Relaxed crystal structures

BaSc6In7Te14 (R-3), relaxed in r2SCAN+rVV10:
{"group": "R-3", "cell": {"a": 11.418, "c": 23.117}, "sites": [["Ba", "3a", 0, 0, 0], ["Sc", "18f", 0.4347, 0.2923, -0.0013], ["In", "3b", 0, 0, 0.5], ["In", "18f", 0.4333, 0.2774, 0.4986], ["Te", "6c", 0, 0, 0.2644], ["Te", "18f", 0.2735, 0.0602, 0.0745], ["Te", "18f", 0.5285, 0.9031, 0.0724]]}

Cs2Sc15In15Te32 (R-3m), relaxed in r2SCAN+rVV10:
{"group": "R-3m", "cell": {"a": 17.072, "c": 23.52}, "sites": [["Cs", "3a", 0, 0, 0], ["Cs", "3b", 0, 0, 0.5], ["Sc", "18f", 0.2559, 0, 0], ["Sc", "9e", 0.5, 0, 0], ["Sc", "18h", 0.2501, 0.7499, -0.0063], ["In", "18g", 0.2467, 0, 0.5], ["In", "9d", 0.5, 0, 0.5], ["In", "18h", 0.2502, 0.7498, 0.5071], ["Te", "6c", 0, 0, 0.2565], ["Te", "18h", 0.9038, 0.0962, 0.0743], ["Te", "18h", 0.1691, 0.8309, 0.0684], ["Te", "18h", 0.417, 0.583, 0.0616], ["Te", "36i", 0.4177, 0.0809, 0.0746]]}

CsSc6In7Te14 (R-3), relaxed in r2SCAN+rVV10:
{"group": "R-3", "cell": {"a": 11.532, "c": 22.561}, "sites": [["Cs", "3a", 0, 0, 0], ["Sc", "18f", 0.4352, 0.2932, -0.0016], ["In", "3b", 0, 0, 0.5], ["In", "18f", 0.4373, 0.2775, 0.4963], ["Te", "6c", 0, 0, 0.2634], ["Te", "18f", 0.2846, 0.0633, 0.0767], ["Te", "18f", 0.5302, 0.9035, 0.0736]]}

CsSc7In6Te14 (R-3), relaxed in r2SCAN+rVV10:
{"group": "R-3", "cell": {"a": 11.144, "c": 24.274}, "sites": [["Sc", "3a", 0, 0, 0], ["Sc", "18f", 0.4277, 0.2816, 0], ["Cs", "3b", 0, 0, 0.5], ["In", "18f", 0.4297, 0.2876, 0.4997], ["Te", "6c", 0, 0, 0.2628], ["Te", "18f", 0.236, 0.0457, 0.07], ["Te", "18f", 0.5292, 0.9133, 0.0661]]}

Cs2Sc15In14Te31 (R3), relaxed in r2SCAN+rVV10:
{"group": "R3", "cell": {"a": 23.584, "c": 23.88}, "sites": [["Cs", "3a", 0, 0, -0.0042], ["Cs", "9b", 0.6766, 0.0684, 0.4977], ["Sc", "9b", 0.1661, 0.9713, -0.0036], ["Sc", "9b", 0.8382, 0.0319, -0.0039], ["Sc", "9b", 0.3249, 0.9359, 0.0003], ["Sc", "9b", 0.6752, 0.065, -0.0019], ["Sc", "9b", 0.4809, 0.901, -0.0005], ["Sc", "9b", 0.5159, 0.0982, 0.0023], ["Sc", "9b", 0.6435, 0.8679, 0], ["Sc", "9b", 0.3571, 0.129, -0.0046], ["Sc", "9b", 0.2929, 0.7428, 0.0023], ["Sc", "9b", 0.7094, 0.2579, -0.0001], ["In", "3a", 0, 0, 0.5019], ["In", "9b", 0.1614, 0.9679, 0.5003], ["In", "9b", 0.839, 0.0339, 0.5001], ["In", "9b", 0.3239, 0.9352, 0.499], ["In", "9b", 0.4902, 0.914, 0.5006], ["In", "9b", 0.5121, 0.0882, 0.4959], ["In", "9b", 0.645, 0.8737, 0.4984], ["In", "9b", 0.3575, 0.1289, 0.4982], ["In", "9b", 0.2906, 0.7403, 0.5013], ["In", "9b", 0.71, 0.2606, 0.4941], ["Te", "9b", 0.1359, 0.05, 0.076], ["Te", "9b", 0.863, 0.9486, 0.9171], ["Te", "3a", 0, 0, 0.7358], ["Te", "9b", 0.1599, 0.9651, 0.7368], ["Te", "9b", 0.8386, 0.0314, 0.7374], ["Te", "9b", 0.3207, 0.9373, 0.7344], ["Te", "9b", 0.6793, 0.0685, 0.732], ["Te", "9b", 0.4768, 0.9001, 0.7298], ["Te", "9b", 0.5143, 0.0964, 0.7383], ["Te", "9b", 0.6472, 0.8695, 0.726], ["Te", "9b", 0.3546, 0.1297, 0.7385], ["Te", "9b", 0.7088, 0.2572, 0.7397], ["Te", "3a", 0, 0, 0.2652], ["Te", "9b", 0.1611, 0.969, 0.2628], ["Te", "9b", 0.8454, 0.0349, 0.2677], ["Te", "9b", 0.3202, 0.9339, 0.2616], ["Te", "9b", 0.6779, 0.0642, 0.2666], ["Te", "9b", 0.4833, 0.9009, 0.2605], ["Te", "9b", 0.5164, 0.0954, 0.2583], ["Te", "9b", 0.6435, 0.865, 0.2665], ["Te", "9b", 0.3523, 0.1247, 0.2651], ["Te", "9b", 0.2905, 0.7422, 0.2637]]}

Cs2Na3Sc15In12Te32 (R-3m), relaxed in r2SCAN+rVV10:
{"group": "R-3m", "cell": {"a": 17.083, "c": 23.32}, "sites": [["Cs", "3a", 0, 0, 0], ["Cs", "3b", 0, 0, 0.5], ["Sc", "18f", 0.2544, 0, 0], ["Sc", "9e", 0.5, 0, 0], ["Sc", "18h", 0.25, 0.75, -0.006], ["In", "18g", 0.2493, 0, 0.5], ["Na", "9d", 0.5, 0, 0.5], ["In", "18h", 0.2515, 0.7485, 0.5086], ["Te", "6c", 0, 0, 0.2568], ["Te", "18h", 0.9029, 0.0971, 0.0774], ["Te", "18h", 0.1683, 0.8317, 0.0691], ["Te", "18h", 0.4171, 0.5829, 0.0628], ["Te", "36i", 0.4186, 0.0806, 0.0734]]}

Cs5Na6Sc36In27Te74 (R3), relaxed in r2SCAN+rVV10:
{"group": "R3", "cell": {"a": 25.784, "c": 23.72}, "sites": [["Cs", "3a", 0, 0, 0.0013], ["Cs", "3a", 0, 0, 0.503], ["Cs", "9b", 0.462, 0.4026, 0.4989], ["Na", "9b", 0.6511, 0.5212, 0.5046], ["Na", "9b", 0.3508, 0.4796, 0.4964], ["Sc", "9b", 0.1124, 0.922, -0.0017], ["Sc", "9b", 0.8903, 0.0818, -0.0027], ["Sc", "9b", 0.2185, 0.8381, 0.0011], ["Sc", "9b", 0.7825, 0.1634, -0.0004], ["Sc", "9b", 0.3271, 0.7573, 0], ["Sc", "9b", 0.6752, 0.2427, 0.0057], ["Sc", "9b", 0.539, 0.5936, 0.0006], ["Sc", "9b", 0.4633, 0.4081, 0.0023], ["Sc", "9b", 0.6487, 0.5142, 0.0051], ["Sc", "9b", 0.3509, 0.4864, -0.0013], ["Sc", "9b", 0.9736, 0.2736, -0.002], ["Sc", "9b", 0.028, 0.7287, -0.0001], ["In", "9b", 0.1073, 0.9193, 0.5015], ["In", "9b", 0.8932, 0.0824, 0.5018], ["In", "9b", 0.2142, 0.8373, 0.5012], ["In", "9b", 0.7852, 0.1644, 0.4982], ["In", "9b", 0.3246, 0.754, 0.5074], ["In", "9b", 0.6769, 0.2465, 0.4923], ["In", "9b", 0.5393, 0.5936, 0.4998], ["In", "9b", 0.974, 0.2694, 0.4998], ["In", "9b", 0.0254, 0.731, 0.5011], ["Te", "9b", 0.1197, 0.0132, 0.0795], ["Te", "9b", 0.8834, 0.989, 0.919], ["Te", "3a", 0, 0, 0.7417], ["Te", "9b", 0.1079, 0.9184, 0.7409], ["Te", "9b", 0.8927, 0.0824, 0.742], ["Te", "9b", 0.2173, 0.8432, 0.7306], ["Te", "9b", 0.7831, 0.1631, 0.7385], ["Te", "9b", 0.6742, 0.2393, 0.7343], ["Te", "9b", 0.5445, 0.5948, 0.7365], ["Te", "9b", 0.4608, 0.4058, 0.7375], ["Te", "9b", 0.6512, 0.5137, 0.7384], ["Te", "9b", 0.3561, 0.4917, 0.7302], ["Te", "9b", 0.9718, 0.2709, 0.7386], ["Te", "9b", 0.0232, 0.7289, 0.7346], ["Te", "3a", 0, 0, 0.2625], ["Te", "9b", 0.1077, 0.9177, 0.2624], ["Te", "9b", 0.8976, 0.0824, 0.2668], ["Te", "9b", 0.2178, 0.8388, 0.2643], ["Te", "9b", 0.7872, 0.1638, 0.2668], ["Te", "9b", 0.3245, 0.7595, 0.2721], ["Te", "9b", 0.5392, 0.5963, 0.2629], ["Te", "9b", 0.4557, 0.4064, 0.2628], ["Te", "9b", 0.6471, 0.5145, 0.2602], ["Te", "9b", 0.3488, 0.488, 0.2647], ["Te", "9b", 0.9748, 0.2703, 0.2625], ["Te", "9b", 0.0322, 0.7308, 0.267]]}

Cs5Li6Sc36In27Te74 (R3), relaxed in r2SCAN+rVV10:
{"group": "R3", "cell": {"a": 25.742, "c": 23.596}, "sites": [["Cs", "3a", 0, 0, 0.0037], ["Cs", "3a", 0, 0, 0.503], ["Cs", "9b", 0.4624, 0.405, 0.4986], ["Li", "9b", 0.6517, 0.5063, 0.5199], ["Li", "9b", 0.3497, 0.4938, 0.4863], ["Sc", "9b", 0.1131, 0.9217, -0.0008], ["Sc", "9b", 0.8904, 0.0833, -0.0019], ["Sc", "9b", 0.2183, 0.8382, 0.0007], ["Sc", "9b", 0.7824, 0.1634, -0.0002], ["Sc", "9b", 0.3272, 0.7572, -0.0002], ["Sc", "9b", 0.6752, 0.2427, 0.0063], ["Sc", "9b", 0.5391, 0.5938, 0.0002], ["Sc", "9b", 0.4632, 0.408, 0.0023], ["Sc", "9b", 0.6486, 0.5139, 0.0059], ["Sc", "9b", 0.351, 0.4863, -0.0016], ["Sc", "9b", 0.975, 0.2754, -0.0031], ["Sc", "9b", 0.0269, 0.7276, 0.0007], ["In", "9b", 0.1076, 0.9197, 0.5015], ["In", "9b", 0.893, 0.0823, 0.5019], ["In", "9b", 0.2136, 0.8372, 0.5023], ["In", "9b", 0.7857, 0.1647, 0.4971], ["In", "9b", 0.325, 0.7541, 0.5084], ["In", "9b", 0.6764, 0.246, 0.4924], ["In", "9b", 0.5396, 0.5919, 0.5003], ["In", "9b", 0.973, 0.2697, 0.4996], ["In", "9b", 0.0264, 0.7303, 0.501], ["Te", "9b", 0.1232, 0.0132, 0.084], ["Te", "9b", 0.8815, 0.9893, 0.9171], ["Te", "3a", 0, 0, 0.7429], ["Te", "9b", 0.1073, 0.918, 0.7426], ["Te", "9b", 0.8922, 0.082, 0.7438], ["Te", "9b", 0.2182, 0.845, 0.7298], ["Te", "9b", 0.783, 0.1634, 0.7383], ["Te", "9b", 0.6741, 0.2392, 0.734], ["Te", "9b", 0.5453, 0.5949, 0.7364], ["Te", "9b", 0.4608, 0.4053, 0.7375], ["Te", "9b", 0.6512, 0.5134, 0.7379], ["Te", "9b", 0.3555, 0.4916, 0.731], ["Te", "9b", 0.9714, 0.271, 0.7387], ["Te", "9b", 0.0225, 0.7307, 0.7367], ["Te", "3a", 0, 0, 0.2617], ["Te", "9b", 0.1076, 0.9177, 0.2609], ["Te", "9b", 0.8979, 0.0822, 0.2656], ["Te", "9b", 0.2181, 0.8386, 0.2645], ["Te", "9b", 0.7863, 0.1634, 0.2676], ["Te", "9b", 0.3245, 0.7594, 0.2727], ["Te", "9b", 0.5391, 0.5971, 0.2629], ["Te", "9b", 0.4557, 0.4064, 0.263], ["Te", "9b", 0.6476, 0.5147, 0.2602], ["Te", "9b", 0.3487, 0.4882, 0.2647], ["Te", "9b", 0.9752, 0.2678, 0.2591], ["Te", "9b", 0.0322, 0.7306, 0.2665]]}

Cs6Li6Sc47In37Te96 (P-3m1), no spin, relaxed in r2SCAN+rVV10:
{"group": "P-3m1", "cell": {"a": 16.907, "c": 23.622}, "sites": [["Cs", "1a", 0, 0, 0], ["Cs", "2d", "1/3", "2/3", 0.1663], ["Cs", "3f", 0.5, 0, 0.5], ["Li", "6i", 0.8358, 0.1642, 0.1728], ["Sc", "6g", 0.2527, 0, 0], ["Sc", "3e", 0.5, 0, 0], ["Sc", "6i", 0.2495, 0.7505, -0.0047], ["Sc", "2d", "2/3", "1/3", 0.3211], ["Sc", "6i", 0.9171, 0.0829, 0.3284], ["Sc", "6i", 0.1626, 0.8374, 0.3279], ["Sc", "6i", 0.4169, 0.5831, 0.3337], ["Sc", "12j", 0.4148, 0.0831, 0.3283], ["In", "6i", 0.0809, 0.9191, 0.1573], ["In", "6i", 0.5818, 0.4182, 0.1644], ["In", "12j", 0.5826, 0.9153, 0.1641], ["In", "1b", 0, 0, 0.5], ["In", "6h", 0.2485, 0, 0.5], ["In", "6i", 0.2495, 0.7505, 0.503], ["Te", "2d", "2/3", "1/3", 0.0747], ["Te", "6i", 0.9005, 0.0995, 0.0818], ["Te", "6i", 0.1672, 0.8328, 0.069], ["Te", "6i", 0.4173, 0.5827, 0.0634], ["Te", "12j", 0.4171, 0.0813, 0.0726], ["Te", "2c", 0, 0, 0.2585], ["Te", "6i", 0.4988, 0.5012, 0.2606], ["Te", "6i", 0.2476, 0.7524, 0.267], ["Te", "6i", 0.753, 0.247, 0.2545], ["Te", "12j", 0.2503, 0.0025, 0.2559], ["Te", "2d", "1/3", "2/3", 0.4056], ["Te", "6i", 0.0815, 0.9185, 0.4005], ["Te", "6i", 0.834, 0.166, 0.4], ["Te", "6i", 0.5866, 0.4134, 0.3939], ["Te", "12j", 0.5905, 0.9164, 0.3981]]}

Cs6Li6Sc47In37Te96 (P-3m1), relaxed in r2SCAN+rVV10:
{"group": "P-3m1", "cell": {"a": 16.907, "c": 23.623}, "sites": [["Cs", "1a", 0, 0, 0], ["Cs", "2d", "1/3", "2/3", 0.1663], ["Cs", "3f", 0.5, 0, 0.5], ["Li", "6i", 0.8358, 0.1642, 0.1728], ["Sc", "6g", 0.2527, 0, 0], ["Sc", "3e", 0.5, 0, 0], ["Sc", "6i", 0.2495, 0.7505, -0.0047], ["Sc", "2d", "2/3", "1/3", 0.3211], ["Sc", "6i", 0.9171, 0.0829, 0.3284], ["Sc", "6i", 0.1626, 0.8374, 0.3279], ["Sc", "6i", 0.4169, 0.5831, 0.3336], ["Sc", "12j", 0.4148, 0.0831, 0.3283], ["In", "6i", 0.0809, 0.9191, 0.1573], ["In", "6i", 0.5818, 0.4182, 0.1644], ["In", "12j", 0.5826, 0.9153, 0.1641], ["In", "1b", 0, 0, 0.5], ["In", "6h", 0.2485, 0, 0.5], ["In", "6i", 0.2495, 0.7505, 0.503], ["Te", "2d", "2/3", "1/3", 0.0747], ["Te", "6i", 0.9005, 0.0995, 0.0819], ["Te", "6i", 0.1672, 0.8328, 0.069], ["Te", "6i", 0.4173, 0.5827, 0.0634], ["Te", "12j", 0.4171, 0.0813, 0.0726], ["Te", "2c", 0, 0, 0.2585], ["Te", "6i", 0.4988, 0.5012, 0.2606], ["Te", "6i", 0.2476, 0.7524, 0.267], ["Te", "6i", 0.753, 0.247, 0.2545], ["Te", "12j", 0.2502, 0.0025, 0.2559], ["Te", "2d", "1/3", "2/3", 0.4056], ["Te", "6i", 0.0815, 0.9185, 0.4005], ["Te", "6i", 0.834, 0.166, 0.4], ["Te", "6i", 0.5866, 0.4134, 0.3939], ["Te", "12j", 0.5905, 0.9164, 0.3981]]}
